Relaxed structures: Fm-3m Co2FeSi(110) on Fm-3m Co2MnSi(110)

1 cell of Co2FeSi(110) on 1 of Co2MnSi(110), with [1-10] along [1-10]; the film is strained by −0.3% and −0.3% in the plane and +0.3% along its normal. The learned potential PET-MAD placed the film on the substrate, for up to three pairs of terminations. DFT then relaxed up to 6 Å on each side of the interface, with the rest of the substrate held and the rest of the film rigid, and the same atoms of each slab alone.

The interface (24 Co, 6 Fe, 6 Mn and 12 Si atoms), relaxed in r2SCAN+rVV10:
48
Lattice="3.9407 0 0 0 5.573 0 0 0 35.84" pbc="T T F"
Si 1.97 0 7.071
Co 0 1.393 7.071
Mn 1.97 2.787 7.071
Co 0 4.18 7.071
Mn 0 0 9.041
Co 1.97 1.393 9.041
Si 0 2.787 9.041
Co 1.97 4.18 9.041
Si 1.97 0 11.012
Co 0 1.393 11.012
Mn 1.97 2.787 11.012
Co 0 4.18 11.012
Co 1.972 1.389 12.986
Si 0 2.784 12.978
Co 1.971 4.18 12.987
Mn 0.001 5.568 12.975
Co 3.94 1.375 14.939
Mn 1.973 2.787 14.958
Co 0.003 4.184 14.953
Si 1.97 5.57 14.965
Si 0.025 2.756 16.82
Mn 3.93 5.566 16.931
Co 1.97 1.419 16.955
Co 2.001 4.152 16.993
Co 1.54 0.059 19.03
Fe 3.535 1.47 18.967
Co 1.506 2.846 19.009
Si 3.484 4.261 19.019
Co 3.508 0.069 20.986
Si 1.537 1.458 20.951
Co 3.503 2.858 20.974
Fe 1.534 4.244 20.955
Co 1.537 0.067 22.944
Fe 3.507 1.461 22.934
Co 1.537 2.849 22.943
Si 3.507 4.244 22.939
Co 3.505 0.065 24.909
Si 1.534 1.458 24.909
Co 3.505 2.851 24.909
Fe 1.534 4.244 24.909
Co 1.534 0.065 26.89
Fe 3.505 1.458 26.89
Co 1.534 2.851 26.89
Si 3.505 4.244 26.89
Co 3.505 0.065 28.871
Si 1.534 1.458 28.871
Co 3.505 2.851 28.871
Fe 1.534 4.244 28.871

The strained slab of Fm-3m Co2FeSi(110) alone (12 Co, 6 Fe and 6 Si atoms), relaxed in r2SCAN+rVV10:
24
Lattice="3.9407 0 0 0 5.573 0 0 0 23.04" pbc="T T F"
Fe 3.526 1.377 6.562
Si 3.526 4.164 6.558
Co 1.556 2.816 6.673
Co 1.556 5.511 6.673
Si 1.556 1.377 8.518
Co 3.526 2.762 8.585
Fe 1.556 4.164 8.575
Co 3.526 5.566 8.585
Fe 3.526 1.377 10.534
Si 3.526 4.164 10.536
Co 1.556 2.763 10.553
Co 1.556 5.565 10.553
Si 1.556 1.377 12.511
Co 3.526 2.77 12.511
Fe 1.556 4.164 12.511
Co 3.526 5.557 12.511
Fe 3.526 1.377 14.491
Co 1.556 2.77 14.491
Si 3.526 4.164 14.491
Co 1.556 5.557 14.491
Si 1.556 1.377 16.472
Co 3.526 2.77 16.472
Fe 1.556 4.164 16.472
Co 3.526 5.557 16.472
